Relaxed point defects in Cu4Al20TeS31 (R3m)

Each is one defect in a periodic cell, named by the atoms that it adds and removes. Nearby atoms may have rearranged, and its site needn't be the most stable one. Unless it was free, the lattice is the bulk crystal's, which may come from another functional.

S in place of one Cu atom (Al20Cu3S32Te, charge +1), relaxed in r2SCAN+rVV10:
56
Lattice="-7.0552 4.0733 5.768 -7.0552 -4.0733 -5.768 0 -8.1466 5.768" pbc="T T T"
S -7.031 -4.007 -4.905
S -7.056 -6.305 -2.318
S -9.008 -2.963 -2.294
S -5.096 -2.957 -2.288
Al -7.051 -4.064 -1.988
Al -7.053 -8.115 -0.727
Al -10.514 -2.057 -0.658
Al -3.6 -2.06 -0.641
Cu -10.559 -6.111 0.037
Cu -3.552 -6.116 0.033
Cu -7.061 0.015 0.024
Te -7.058 -4.104 0.647
S -8.716 -7.275 0.733
S -5.395 -7.269 0.734
S -10.613 -3.955 0.747
S -7.043 -10.03 0.805
S -3.509 -3.966 0.751
S -12.057 -1.068 0.817
S -8.902 -1.066 0.752
S -5.223 -1.067 0.755
S -2.059 -1.087 0.812
Al -12.238 -3.068 2.146
Al -1.882 -3.065 2.139
Al -8.83 -9.08 2.181
Al -5.277 -9.072 2.183
Al -7.056 -6.314 2.157
Al -8.964 -2.982 2.168
Al -5.151 -2.984 2.17
Al -10.441 -0.069 2.178
Al -3.664 -0.079 2.166
S -7.057 -8.208 3.507
S -12.456 -5.047 3.546
S -8.703 -5.045 3.543
S -5.409 -5.046 3.545
S -1.652 -5.046 3.546
S -10.602 -2.029 3.525
S -3.513 -2.03 3.527
S -10.605 -8.264 3.565
S -3.504 -8.264 3.567
S -7.058 -2.172 3.554
S -8.907 1.117 3.578
S -5.202 1.115 3.574
Al -10.556 -6.093 4.344
Al -3.552 -6.093 4.342
Al -7.054 -0.025 4.336
Al -7.055 -4.074 5.138
S -7.056 -5.995 6.506
S -8.733 -3.105 6.496
S -5.378 -3.105 6.496
S -10.548 -6.096 6.627
S -3.56 -6.099 6.625
S -7.056 0.004 6.617
Al -8.68 -5 7.879
Al -5.429 -5.002 7.875
Al -7.056 -2.181 7.854
S -7.053 -4.048 9.235

S in place of one Al atom (Al19Cu4S32Te, charge +1), loosely relaxed in r2SCAN+rVV10:
56
Lattice="-7.0552 4.0733 5.768 -7.0552 -4.0733 -5.768 0 -8.1466 5.768" pbc="T T T"
S -7.055 -6.293 -2.276
S -8.97 -2.968 -2.275
S -5.139 -2.968 -2.275
Al -7.055 -4.078 -1.777
Al -7.055 -8.157 -0.595
Al -10.596 -2.031 -0.597
Al -3.514 -2.03 -0.596
Cu -10.6 -6.106 0.023
Cu -3.511 -6.105 0.022
S -7.055 -10.08 0.746
S -12.265 -1.068 0.744
S -1.846 -1.068 0.746
S -8.74 -7.222 0.776
S -5.368 -7.223 0.775
Te -7.056 -4.08 0.766
S -10.62 -3.953 0.775
S -3.489 -3.953 0.774
S -8.938 -1.043 0.77
S -5.172 -1.044 0.771
Al -8.742 -9.14 2.098
Al -5.368 -9.141 2.098
Al -12.284 -3.001 2.096
Al -1.826 -3.001 2.097
Al -10.6 -0.084 2.096
Al -3.511 -0.083 2.098
Al -7.051 -6.306 2.22
Al -8.982 -2.956 2.221
Al -5.127 -2.96 2.222
S -7.054 -8.223 3.506
S -7.056 -2.097 3.545
S -10.646 -2 3.506
S -3.464 -2.001 3.507
S -10.587 -8.287 3.56
S -3.523 -8.287 3.56
S -8.777 -5.064 3.559
S -5.333 -5.065 3.556
S -12.47 -5.026 3.558
S -1.639 -5.027 3.557
S -8.935 1.085 3.559
S -5.176 1.086 3.558
Al -10.604 -6.121 4.329
Al -3.507 -6.12 4.329
Al -7.055 0.011 4.329
S -7.061 -4.091 5.334
Cu -7.054 -8.111 5.787
S -8.717 -3.121 6.548
S -5.393 -3.119 6.55
S -10.568 -6.103 6.623
S -3.542 -6.102 6.622
S -7.056 -5.993 6.553
S -7.054 -0.021 6.624
Al -8.768 -5.065 7.973
Al -5.341 -5.062 7.969
Al -7.053 -2.103 7.966
S -7.055 -4.078 9.248
Cu -7.056 -4.059 11.519

Te in place of one Cu atom (Al20Cu3S31Te2, charge +3), loosely relaxed in r2SCAN+rVV10:
56
Lattice="-7.0552 4.0733 5.768 -7.0552 -4.0733 -5.768 0 -8.1466 5.768" pbc="T T T"
S -7.03 -6.284 -2.254
S -8.989 -2.991 -2.276
S -5.131 -2.976 -2.278
Al -7.076 -4.059 -1.796
Al -3.512 -1.948 -0.692
Al -7.199 -8.205 -0.609
Al -10.599 -2.031 -0.625
Cu -10.572 -6.068 0.002
Cu -0.047 -0.002 0.029
Cu -7.012 -0.006 0.063
S -12.272 -1.038 0.706
S -8.934 -1.015 0.724
S -7.072 -10.092 0.771
S -8.798 -7.222 0.805
Te -7.048 -4.101 0.755
S -3.485 -3.962 0.757
S -10.615 -3.942 0.769
S -5.159 -1.107 0.762
S -1.862 -1.137 0.751
S -5.654 -7.227 0.922
Al -10.593 0.08 1.919
Al -12.352 -3.004 1.992
Al -8.775 -9.153 2.128
Al -8.947 -2.922 2.103
Al -3.522 -0.109 2.107
Al -5.427 -9.177 2.201
Al -1.756 -3.021 2.166
Al -7.284 -6.267 2.343
Al -5.224 -2.919 2.282
S -10.664 -1.851 3.261
S -3.521 -8.252 3.535
S -3.472 -2.057 3.494
S -10.585 -8.288 3.568
S -7.106 -8.215 3.56
S -5.399 -5.04 3.584
S -1.643 -5.047 3.556
S -12.425 -4.941 3.626
S -7.091 -2.148 3.614
S -8.938 1.081 3.559
S -5.158 1.069 3.552
S -8.758 -4.94 3.654
Al -10.586 -6.139 4.326
Al -7.024 0.03 4.325
Al -3.531 -6.103 4.379
Al -6.911 -4.113 5.168
Te -10.571 -2.276 5.734
S -3.538 -6.138 6.636
S -10.573 -5.977 6.611
S -7.036 -6.011 6.553
S -5.315 -3.111 6.571
S -7.058 -0.037 6.623
S -8.448 -3.131 6.709
Al -5.349 -5.063 7.916
Al -8.65 -5.112 8.007
Al -6.838 -2.113 8.045
S -6.994 -4.082 9.31

Te in place of one Cu atom (Al20Cu3S31Te2, charge +1), loosely relaxed in r2SCAN+rVV10:
56
Lattice="-7.0552 4.0733 5.768 -7.0552 -4.0733 -5.768 0 -8.1466 5.768" pbc="T T T"
Te -7.054 -4.138 -5.01
S -7.055 -6.334 -2.308
S -9.016 -2.961 -2.303
S -5.095 -2.961 -2.303
Al -7.056 -4.08 -2.012
Al -7.055 -8.06 -0.691
Al -10.445 -2.095 -0.649
Al -3.666 -2.096 -0.65
Cu -10.569 -6.113 0.034
Cu -3.542 -6.113 0.034
Te -7.055 -4.1 0.631
S -8.737 -7.217 0.747
S -5.374 -7.218 0.747
S -7.055 -9.863 0.796
S -10.581 -3.988 0.761
S -3.529 -3.988 0.761
S -11.919 -1.158 0.842
S -2.191 -1.158 0.842
S -8.854 -1.069 0.765
S -5.256 -1.07 0.765
Al -8.836 -9.039 2.172
Al -5.275 -9.039 2.172
Al -7.055 -6.295 2.161
Al -12.187 -3.117 2.181
Al -1.923 -3.117 2.181
Al -8.944 -2.989 2.171
Al -5.166 -2.989 2.171
Al -10.382 -0.071 2.201
Al -3.729 -0.071 2.201
S -7.055 -8.191 3.509
S -10.57 -2.032 3.544
S -3.54 -2.033 3.544
S -10.607 -8.265 3.572
S -3.504 -8.266 3.571
S -12.454 -5.054 3.559
S -1.656 -5.054 3.559
S -8.695 -5.039 3.55
S -5.415 -5.039 3.551
S -7.055 -2.177 3.559
S -8.895 1.131 3.593
S -5.216 1.13 3.594
Al -10.545 -6.092 4.338
Al -3.565 -6.092 4.338
Al -7.056 -0.037 4.338
Al -7.055 -4.073 5.138
Cu -7.055 -8.107 5.772
S -7.055 -5.993 6.504
S -8.735 -3.095 6.48
S -5.375 -3.096 6.481
S -10.546 -6.101 6.624
S -3.565 -6.101 6.624
S -7.055 0.022 6.62
Al -8.696 -4.993 7.848
Al -5.414 -4.993 7.848
Al -7.055 -2.149 7.811
S -7.055 -4.017 9.153

Te in place of one Cu atom (Al20Cu3S31Te2, charge +2, atomic moments summing to 0.7 μB), loosely relaxed in r2SCAN+rVV10:
56
Lattice="-7.0552 4.0733 5.768 -7.0552 -4.0733 -5.768 0 -8.1466 5.768" pbc="T T T"
S -7.039 -6.295 -2.265
S -8.986 -2.966 -2.264
S -5.138 -2.98 -2.258
Al -7.081 -4.074 -1.803
Al -7.209 -8.216 -0.604
Al -10.602 -2.018 -0.619
Al -3.502 -1.982 -0.597
Cu -10.575 -6.068 0.019
Cu -7.031 0.002 0.064
Te -7.028 -4.092 0.745
S -12.265 -1.025 0.717
S -8.94 -1.008 0.736
S -7.086 -10.094 0.783
S -8.789 -7.206 0.812
S -10.613 -3.938 0.757
S -3.484 -3.875 0.796
S -1.843 -1.06 0.766
S -5.17 -1.048 0.774
S -5.654 -7.258 0.919
Al -12.349 -3.002 1.984
Al -10.589 0.081 1.959
Al -8.777 -9.136 2.132
Al -1.817 -2.981 2.131
Al -8.941 -2.931 2.09
Al -3.525 -0.082 2.117
Al -5.438 -9.192 2.214
Al -5.124 -2.923 2.216
Al -7.25 -6.252 2.34
S -10.658 -1.88 3.261
S -3.521 -8.275 3.546
S -3.468 -2.002 3.526
S -10.588 -8.276 3.571
S -7.106 -8.203 3.564
S -12.44 -4.953 3.615
S -8.746 -4.959 3.637
S -5.385 -5.038 3.585
S -1.657 -5.037 3.558
S -7.071 -2.164 3.597
S -8.932 1.083 3.573
S -5.167 1.091 3.562
Al -10.59 -6.122 4.333
Al -7.027 0.005 4.318
Al -3.528 -6.123 4.369
Al -6.903 -4.112 5.166
Te -10.591 -2.64 5.598
Cu -0.024 -8.129 5.786
S -3.539 -6.11 6.637
S -10.577 -6.001 6.62
S -7.028 -6.012 6.556
S -5.327 -3.096 6.575
S -7.064 -0.022 6.615
S -8.459 -3.154 6.686
Al -5.357 -5.047 7.917
Al -8.647 -5.115 8.007
Al -6.879 -2.088 8.028
S -7.002 -4.063 9.303

Cu in place of one S atom (Al20Cu5S30Te, charge +3), loosely relaxed in r2SCAN+rVV10:
56
Lattice="-7.0552 4.0733 5.768 -7.0552 -4.0733 -5.768 0 -8.1466 5.768" pbc="T T T"
S -5.101 -2.948 -2.255
S -7.067 -6.347 -2.241
S -8.936 -3.092 -2.186
Al -6.939 -4.099 -1.812
Al -6.776 -8.371 -0.75
Cu -8.751 -5.741 -0.687
Al -3.505 -2.05 -0.569
Al -10.643 -1.995 -0.555
Cu -3.584 -6.121 0.062
Cu -7.056 -0.023 0.06
Te -7.185 -4.251 0.746
S -7.125 -10.038 0.783
S -5.443 -7.24 0.782
S -3.555 -3.986 0.81
S -10.626 -3.909 0.822
S -8.938 -1.082 0.785
S -5.202 -1.122 0.815
S -1.858 -1.092 0.793
S -12.294 -1.034 0.796
Al -1.806 -3.088 2.033
Al -5.336 -9.156 2.125
Al -12.274 -3.002 2.105
Al -10.562 -0.093 2.131
Al -3.537 -0.096 2.11
Al -8.744 -9.361 2.309
Al -5.123 -2.999 2.259
Al -8.983 -2.924 2.263
Al -6.772 -6.251 2.454
S -10.544 -8.313 3.536
S -7.089 -8.224 3.512
S -12.35 -5.116 3.5
S -10.661 -2.015 3.546
S -3.529 -8.304 3.596
S -8.657 -5.067 3.581
S -1.588 -5.006 3.621
S -7.041 -2.212 3.595
S -3.429 -2.041 3.557
S -8.934 1.062 3.596
S -5.147 1.061 3.591
S -5.291 -5.011 3.681
Al -7.057 -0.02 4.326
Al -10.494 -6.165 4.371
Al -3.43 -6.165 4.382
Al -7.124 -4.098 5.231
Cu -4.035 -1.772 5.692
Cu -0.039 -8.113 5.791
S -10.574 -6.123 6.638
S -7.06 -6.033 6.566
S -5.439 -3.173 6.571
S -8.784 -3.135 6.578
S -7.047 -0.056 6.626
S -3.497 -6.084 6.668
Al -8.726 -5.076 7.938
Al -5.408 -5.1 7.945
Al -7.092 -2.197 7.908
S -7.056 -4.097 9.292

Cu in place of one S atom (Al20Cu5S30Te, charge -1), loosely relaxed in r2SCAN+rVV10:
56
Lattice="-7.0552 4.0733 5.768 -7.0552 -4.0733 -5.768 0 -8.1466 5.768" pbc="T T T"
Al -6.966 -4.087 -3.196
S -8.873 -3.023 -2.355
S -7.013 -6.296 -2.309
S -5.093 -2.972 -2.284
Al -7.077 -8.028 -0.591
Al -3.631 -2.058 -0.582
Al -10.719 -2.024 -0.376
Cu -7.065 0.022 0.034
S -7.087 -9.934 0.732
Te -7.026 -4.088 0.653
S -1.969 -1.105 0.716
S -8.769 -7.189 0.815
S -5.351 -7.199 0.783
S -10.557 -4.03 0.796
S -3.482 -3.975 0.787
S -8.919 -1.062 0.788
Cu -12.508 -0.983 0.849
S -5.213 -1.033 0.826
Al -5.333 -9.108 2.126
Al -12.193 -3.1 2.128
Al -1.815 -3.035 2.127
Al -8.766 -9.123 2.164
Al -7.046 -6.233 2.173
Al -8.882 -3.021 2.166
Al -5.173 -3.01 2.171
Al -10.494 -0.091 2.179
Al -3.528 -0.069 2.162
S -7.04 -8.174 3.511
S -10.576 -2.044 3.506
S -3.487 -2.04 3.504
S -10.601 -8.312 3.645
S -3.516 -8.271 3.576
S -12.447 -5.039 3.593
S -8.7 -5.044 3.645
S -5.386 -5.036 3.636
S -1.64 -5.026 3.579
S -7.038 -2.177 3.635
S -8.905 1.086 3.598
S -5.152 1.091 3.631
Al -7.033 -0.027 4.345
Al -10.565 -6.124 4.352
Al -3.523 -6.102 4.357
Al -7.044 -4.089 5.214
Cu -0.264 -7.971 5.839
Cu -3.551 -2.066 5.78
Cu -10.543 -2.037 5.793
S -10.57 -6.134 6.625
S -3.563 -6.09 6.638
S -7.052 -6.001 6.605
S -8.707 -3.123 6.593
S -5.389 -3.12 6.594
S -7.028 -0.014 6.619
Al -8.718 -5.047 7.962
Al -5.366 -5.047 7.955
Al -7.042 -2.145 7.955
S -7.037 -4.082 9.356

Cu in place of one S atom (Al20Cu5S30Te, charge -3), loosely relaxed in r2SCAN+rVV10:
56
Lattice="-7.0552 4.0733 5.768 -7.0552 -4.0733 -5.768 0 -8.1466 5.768" pbc="T T T"
S -7.018 -6.251 -2.252
S -5.127 -3.02 -2.252
S -8.982 -2.978 -2.243
Al -7.05 -4.051 -1.631
Al -7.045 -8.188 -0.582
Al -10.603 -2.024 -0.604
Al -3.481 -2.039 -0.595
Cu -10.54 -6.097 0.096
Cu -3.521 -6.112 0.071
Cu -7.034 -0.031 0.099
S -7.041 -10.116 0.773
S -5.378 -7.289 0.763
S -8.699 -7.236 0.845
S -10.606 -3.934 0.786
S -3.427 -3.927 0.77
S -12.26 -1.073 0.757
S -8.947 -1.076 0.785
S -5.139 -1.088 0.838
S -1.821 -1.062 0.762
Te -6.971 -4.139 0.901
Al -8.77 -9.2 2.088
Al -5.338 -9.151 2.144
Al -12.272 -3.002 2.123
Al -1.805 -3.014 2.141
Al -10.581 -0.098 2.125
Al -3.484 -0.032 2.083
Al -8.968 -2.991 2.234
Al -7.125 -6.443 2.441
Al -5.07 -2.839 2.47
Cu -5.571 -4.95 3.261
S -12.528 -5.042 3.512
S -10.631 -2.011 3.529
S -8.937 1.139 3.53
S -7.103 -8.432 3.581
S -3.486 -8.36 3.559
S -10.619 -8.292 3.566
S -8.935 -5.055 3.642
S -1.576 -5.003 3.581
S -7.135 -1.967 3.598
S -3.323 -1.868 3.579
S -5.171 1.113 3.567
Al -3.72 -6.012 4.008
Al -10.715 -6.121 4.345
Al -7.087 0.102 4.327
Al -6.968 -4.096 4.97
S -7.043 -6.009 6.506
S -8.684 -3.133 6.486
S -5.376 -3.095 6.512
S -10.604 -6.152 6.617
S -3.531 -6.102 6.572
S -7.026 0.025 6.611
Al -5.357 -5.046 7.824
Al -8.727 -5.041 7.861
Al -7.065 -2.141 7.863
S -7.039 -4.085 9.219
Cu -7.041 -4.074 11.485

Cu in place of one S atom (Al20Cu5S30Te, charge -2, atomic moments summing to 0.5 μB), loosely relaxed in r2SCAN+rVV10:
56
Lattice="-7.0552 4.0733 5.768 -7.0552 -4.0733 -5.768 0 -8.1466 5.768" pbc="T T T"
S -5.137 -3.021 -2.252
S -7.042 -6.279 -2.249
S -8.976 -2.98 -2.246
Al -7.059 -4.079 -1.676
Al -7.047 -8.227 -0.601
Al -3.511 -2.059 -0.572
Al -10.602 -2.015 -0.599
Cu -10.538 -6.081 0.089
Cu -3.523 -6.094 0.074
Cu -7.048 0.003 0.065
S -5.37 -7.302 0.742
S -7.036 -10.132 0.771
S -8.704 -7.255 0.799
S -10.612 -3.93 0.786
S -3.506 -3.944 0.843
S -12.26 -1.072 0.765
S -8.936 -1.068 0.779
S -5.168 -1.061 0.825
S -1.841 -1.089 0.773
Te -6.995 -4.116 0.864
Al -8.753 -9.195 2.092
Al -5.332 -9.167 2.131
Al -12.281 -3.005 2.128
Al -10.576 -0.101 2.122
Al -3.495 -0.048 2.096
Al -8.984 -2.979 2.222
Al -1.839 -3.035 2.161
Al -7.064 -6.452 2.278
Al -5.187 -2.785 2.454
Cu -5.515 -4.95 3.319
S -7.077 -8.368 3.544
S -12.487 -5.044 3.535
S -10.638 -2.012 3.532
S -3.482 -8.385 3.561
S -10.594 -8.291 3.558
S -8.807 -5.057 3.603
S -1.595 -5.041 3.573
S -7.161 -1.938 3.602
S -3.393 -1.901 3.575
S -8.948 1.129 3.553
S -5.174 1.123 3.571
Al -3.712 -6.116 4.128
Al -10.626 -6.114 4.327
Al -7.086 0.13 4.353
Al -6.942 -3.982 5.011
S -7.022 -5.972 6.472
S -8.684 -3.119 6.49
S -5.362 -3.071 6.54
S -10.575 -6.148 6.611
S -3.526 -6.119 6.595
S -7.044 0.021 6.628
Al -5.356 -5.04 7.836
Al -8.713 -5.044 7.854
Al -7.063 -2.142 7.886
S -7.038 -4.092 9.228
Cu -7.056 -4.097 11.499

Cu in place of one Te atom (Al20Cu5S31, charge +1), loosely relaxed in r2SCAN+rVV10:
56
Lattice="-7.0552 4.0733 5.768 -7.0552 -4.0733 -5.768 0 -8.1466 5.768" pbc="T T T"
S -7.043 -6.266 -2.233
S -8.949 -2.97 -2.232
S -5.216 -3.014 -2.164
Al -7.133 -4.121 -1.185
Al -7.014 -8.153 -0.663
Al -10.57 -2.001 -0.661
Al -3.547 -2.051 -0.623
Cu -10.569 -6.092 0.055
Cu -3.527 -6.088 0.055
Cu -7.043 0.007 0.058
S -7.062 -10.061 0.742
S -8.679 -7.193 0.733
S -10.573 -3.922 0.739
S -12.25 -1.082 0.739
S -1.867 -1.078 0.739
S -5.366 -7.213 0.758
Cu -8.368 -4.834 0.829
S -3.569 -3.955 0.787
S -5.21 -1.12 0.785
S -8.925 -1.049 0.76
Al -8.722 -9.162 2.145
Al -5.384 -9.17 2.132
Al -12.297 -2.97 2.144
Al -1.816 -2.992 2.11
Al -10.632 -0.081 2.129
Al -3.503 -0.079 2.109
Al -6.926 -6.356 2.221
Al -8.969 -2.825 2.227
Al -5.039 -2.911 2.272
S -10.576 -8.265 3.523
S -3.534 -8.293 3.546
S -7.048 -8.21 3.531
S -12.445 -5.027 3.524
S -8.679 -5.008 3.471
S -5.41 -4.996 3.504
S -1.642 -5.03 3.532
S -7.03 -2.188 3.506
S -10.633 -2 3.532
S -3.428 -1.98 3.545
S -8.947 1.082 3.545
S -5.179 1.092 3.53
Al -10.578 -6.107 4.302
Al -3.507 -6.122 4.295
Al -7.055 0.022 4.294
Al -7.047 -4.066 5.147
Cu -0.005 -8.13 5.753
S -7.058 -5.987 6.498
S -8.719 -3.117 6.498
S -5.379 -3.106 6.505
S -10.583 -6.111 6.615
S -3.535 -6.101 6.597
S -7.05 -0.009 6.592
Al -8.726 -5.038 7.884
Al -5.389 -5.038 7.871
Al -7.058 -2.147 7.87
S -7.051 -4.072 9.236

Cu in place of one Te atom (Al20Cu5S31, charge -1), relaxed in r2SCAN+rVV10:
56
Lattice="-7.0552 4.0733 5.768 -7.0552 -4.0733 -5.768 0 -8.1466 5.768" pbc="T T T"
Cu -7.056 -4.067 -5.74
S -7.056 -6.324 -2.351
S -8.976 -2.976 -2.33
S -5.136 -2.977 -2.33
Al -7.056 -4.151 -1.51
Al -7.056 -8.084 -0.639
Al -10.511 -2.079 -0.631
Al -3.601 -2.079 -0.631
Cu -10.582 -6.092 0.002
Cu -3.531 -6.092 0.002
S -7.056 -10.038 0.716
S -12.214 -1.098 0.719
S -1.899 -1.098 0.719
S -8.696 -7.121 0.76
S -5.416 -7.121 0.761
S -10.487 -3.969 0.772
Cu -7.059 -3.988 0.797
S -3.625 -3.969 0.772
S -8.869 -1.111 0.762
S -5.244 -1.111 0.762
Al -8.728 -9.106 2.097
Al -5.384 -9.106 2.097
Al -12.225 -3.022 2.096
Al -1.888 -3.022 2.097
Al -10.566 -0.116 2.104
Al -3.546 -0.116 2.104
Al -7.056 -6.158 2.21
Al -8.785 -3.012 2.241
Al -5.328 -3.013 2.239
S -7.056 -8.154 3.478
S -10.565 -2.048 3.483
S -3.547 -2.048 3.482
S -10.571 -8.282 3.556
S -3.541 -8.282 3.556
S -8.707 -5.054 3.644
S -5.406 -5.054 3.644
S -12.448 -5.034 3.559
S -1.664 -5.033 3.559
S -8.937 1.085 3.564
S -5.176 1.085 3.564
S -7.056 -2.105 3.712
Al -10.589 -6.127 4.338
Al -3.523 -6.127 4.338
Al -7.056 0.044 4.369
Al -7.056 -4.072 5.22
Cu -7.056 -8.116 5.767
S -10.568 -6.097 6.615
S -3.545 -6.097 6.614
S -7.056 -5.998 6.571
S -8.738 -3.109 6.561
S -5.375 -3.109 6.561
S -7.056 -0.006 6.633
Al -8.731 -5.038 7.92
Al -5.381 -5.038 7.919
Al -7.056 -2.144 7.91
S -7.056 -4.072 9.28

Cu in place of one Te atom (Al20Cu5S31, charge -2, atomic moments summing to 0.4 μB), relaxed in r2SCAN+rVV10:
56
Lattice="-7.0552 4.0733 5.768 -7.0552 -4.0733 -5.768 0 -8.1466 5.768" pbc="T T T"
Cu -7.057 -4.091 -5.746
S -7.056 -6.313 -2.336
S -8.969 -2.977 -2.308
S -5.144 -2.977 -2.308
Al -7.056 -4.147 -1.419
Al -7.056 -8.101 -0.635
Al -10.506 -2.066 -0.619
Al -3.606 -2.066 -0.619
S -7.056 -10.065 0.717
S -8.753 -7.214 0.734
S -5.359 -7.215 0.734
S -12.219 -1.1 0.729
S -1.894 -1.1 0.729
S -10.485 -3.968 0.768
S -3.627 -3.968 0.767
S -8.889 -1.05 0.76
S -5.224 -1.05 0.76
Cu -7.058 -4.075 0.859
Al -8.734 -9.126 2.095
Al -5.379 -9.126 2.095
Al -7.055 -6.182 2.126
Al -12.219 -3.024 2.106
Al -1.893 -3.025 2.107
Al -10.571 -0.103 2.108
Al -3.542 -0.103 2.109
Al -8.722 -2.967 2.195
Al -5.39 -2.969 2.193
S -7.056 -8.149 3.454
S -10.542 -2.044 3.462
S -3.571 -2.044 3.462
S -10.579 -8.272 3.567
S -3.533 -8.272 3.567
S -12.454 -5.041 3.555
S -8.724 -5.039 3.637
S -5.388 -5.039 3.637
S -1.658 -5.041 3.556
S -8.933 1.098 3.576
S -5.179 1.098 3.576
S -7.056 -2.07 3.743
Al -10.577 -6.1 4.349
Al -3.536 -6.1 4.349
Al -7.056 0.062 4.386
Al -7.057 -4.091 5.195
Cu -7.056 -8.109 5.741
Cu -10.569 -2.025 5.742
Cu -3.543 -2.025 5.742
S -10.565 -6.113 6.63
S -3.548 -6.113 6.63
S -7.056 -5.997 6.574
S -8.73 -3.111 6.557
S -5.383 -3.112 6.557
S -7.056 0.005 6.649
Al -8.738 -5.034 7.922
Al -5.375 -5.034 7.922
Al -7.056 -2.144 7.905
S -7.056 -4.076 9.278

Cu in place of one Al atom (Al19Cu5S31Te, charge -2), loosely relaxed in r2SCAN+rVV10:
56
Lattice="-7.0552 4.0733 5.768 -7.0552 -4.0733 -5.768 0 -8.1466 5.768" pbc="T T T"
S -7.057 -6.327 -2.268
S -9.008 -2.945 -2.264
S -5.106 -2.944 -2.264
Cu -7.057 -4.095 -1.837
Al -7.057 -8.121 -0.63
Al -10.565 -2.046 -0.631
Al -3.549 -2.047 -0.63
Cu -7.055 -12.194 0.001
Cu -10.575 -6.087 0.044
Cu -3.539 -6.088 0.047
Cu -7.057 0 0.046
S -7.057 -10.061 0.749
Te -7.058 -4.074 0.724
S -12.255 -1.072 0.742
S -1.859 -1.072 0.742
S -8.743 -7.241 0.786
S -5.371 -7.24 0.786
S -10.642 -3.941 0.788
S -3.472 -3.942 0.789
S -8.958 -1.03 0.786
S -5.156 -1.03 0.787
Al -8.745 -9.172 2.144
Al -5.368 -9.171 2.144
Al -12.317 -2.981 2.141
Al -1.797 -2.981 2.141
Al -10.63 -0.063 2.142
Al -3.483 -0.062 2.141
Al -7.057 -6.287 2.169
Al -8.972 -2.967 2.168
Al -5.142 -2.967 2.168
S -7.057 -8.191 3.517
S -10.623 -2.015 3.517
S -3.492 -2.015 3.516
S -10.612 -8.262 3.557
S -3.502 -8.263 3.557
S -12.46 -5.052 3.559
S -1.654 -5.051 3.559
S -8.726 -5.038 3.606
S -5.388 -5.039 3.606
S -7.057 -2.15 3.605
S -8.907 1.096 3.557
S -5.207 1.095 3.558
Al -10.59 -6.112 4.332
Al -3.523 -6.112 4.332
Al -7.057 0.002 4.334
Al -7.057 -4.072 5.163
S -7.057 -5.993 6.536
S -8.723 -3.11 6.534
S -5.39 -3.11 6.535
S -10.558 -6.095 6.607
S -3.555 -6.095 6.607
S -7.057 -0.029 6.61
Al -8.727 -5.036 7.897
Al -5.387 -5.036 7.898
Al -7.057 -2.142 7.897
S -7.057 -4.072 9.256

Cu in place of one Al atom (Al19Cu5S31Te, charge -1, atomic moments summing to 0.8 μB), relaxed in r2SCAN+rVV10:
56
Lattice="-7.0552 4.0733 5.768 -7.0552 -4.0733 -5.768 0 -8.1466 5.768" pbc="T T T"
S -7.057 -6.322 -2.262
S -9.008 -2.944 -2.26
S -5.106 -2.944 -2.26
Cu -7.058 -4.079 -1.843
Al -7.057 -8.126 -0.632
Al -10.569 -2.049 -0.637
Al -3.545 -2.048 -0.637
Cu -7.057 -12.209 0.013
Cu -7.057 -0.006 0.049
Cu -10.578 -6.092 0.05
Cu -3.536 -6.092 0.051
Te -7.058 -4.07 0.713
S -12.25 -1.076 0.75
S -7.057 -10.063 0.751
S -8.742 -7.239 0.786
S -5.372 -7.238 0.786
S -10.638 -3.944 0.781
S -3.477 -3.944 0.781
S -1.864 -1.076 0.75
S -8.956 -1.033 0.784
S -5.157 -1.033 0.784
Al -8.748 -9.166 2.142
Al -5.366 -9.166 2.142
Al -12.315 -2.992 2.148
Al -1.799 -2.992 2.148
Al -10.62 -0.056 2.147
Al -3.493 -0.056 2.147
Al -7.058 -6.296 2.173
Al -8.978 -2.958 2.173
Al -5.136 -2.957 2.174
S -7.057 -8.193 3.52
S -10.623 -2.011 3.518
S -3.49 -2.011 3.519
S -10.61 -8.267 3.557
S -3.504 -8.267 3.557
S -12.459 -5.047 3.56
S -8.718 -5.031 3.591
S -5.397 -5.031 3.591
S -1.655 -5.047 3.56
S -7.057 -2.156 3.591
S -8.909 1.096 3.558
S -5.205 1.096 3.558
Al -10.587 -6.112 4.326
Al -3.527 -6.112 4.326
Al -7.057 -0.001 4.333
Al -7.057 -4.073 5.158
S -7.057 -5.991 6.535
S -8.722 -3.111 6.536
S -5.392 -3.11 6.536
S -10.56 -6.096 6.607
S -3.554 -6.095 6.607
S -7.057 -0.025 6.611
Al -8.731 -5.042 7.897
Al -5.383 -5.042 7.897
Al -7.057 -2.13 7.901
S -7.057 -4.07 9.261

Al in place of one S atom (Al21Cu4S30Te, charge +1), relaxed in r2SCAN+rVV10:
56
Lattice="-7.0552 4.0733 5.768 -7.0552 -4.0733 -5.768 0 -8.1466 5.768" pbc="T T T"
S -7.068 -6.331 -2.26
S -8.94 -3.037 -2.2
S -5.143 -2.962 -2.245
Al -7.018 -4.127 -1.761
Al -6.99 -8.251 -0.63
Al -10.627 -2.009 -0.596
Al -3.506 -2.024 -0.595
Cu -3.588 -6.06 0.04
Cu -10.568 -6.065 0.052
S -8.798 -7.365 0.668
S -8.964 -1.034 0.749
S -5.189 -0.983 0.73
S -7.025 -10.124 0.778
S -5.401 -7.218 0.802
Te -7.094 -4.137 0.804
S -10.642 -3.934 0.759
S -3.578 -3.946 0.834
S -12.283 -1.067 0.764
S -1.855 -1.128 0.81
Al -7.269 -6.44 2.045
Al -8.73 -9.224 2.139
Al -5.348 -9.134 2.119
Al -1.813 -3.113 2.094
Al -12.296 -3.008 2.108
Al -5.299 -2.786 2.097
Al -10.605 -0.075 2.108
Al -3.513 -0.105 2.139
Al -9.047 -2.907 2.163
S -7.046 -8.183 3.5
S -12.41 -5.061 3.544
S -8.765 -5.086 3.492
S -1.48 -5.108 3.509
S -3.521 -2.157 3.543
S -10.671 -2 3.516
S -7.181 -2.01 3.528
S -10.573 -8.326 3.555
S -3.49 -8.292 3.568
S -8.961 1.13 3.559
S -5.173 1.055 3.567
Al -10.588 -6.168 4.34
Al -4.851 -4.21 4.343
Al -7.107 0.078 4.322
Al -3.324 -6.165 4.409
Al -7.296 -4.025 5.017
Cu -7.108 -8.099 5.784
S -7.038 -5.955 6.457
S -5.292 -3.186 6.53
S -8.755 -3.088 6.514
S -10.566 -6.103 6.62
S -7.043 -0.043 6.599
S -3.468 -6.229 6.726
Al -5.357 -5.127 7.892
Al -8.721 -5.037 7.878
Al -7.021 -2.172 7.862
S -7.018 -4.106 9.217
Cu -7.082 -4.09 11.511
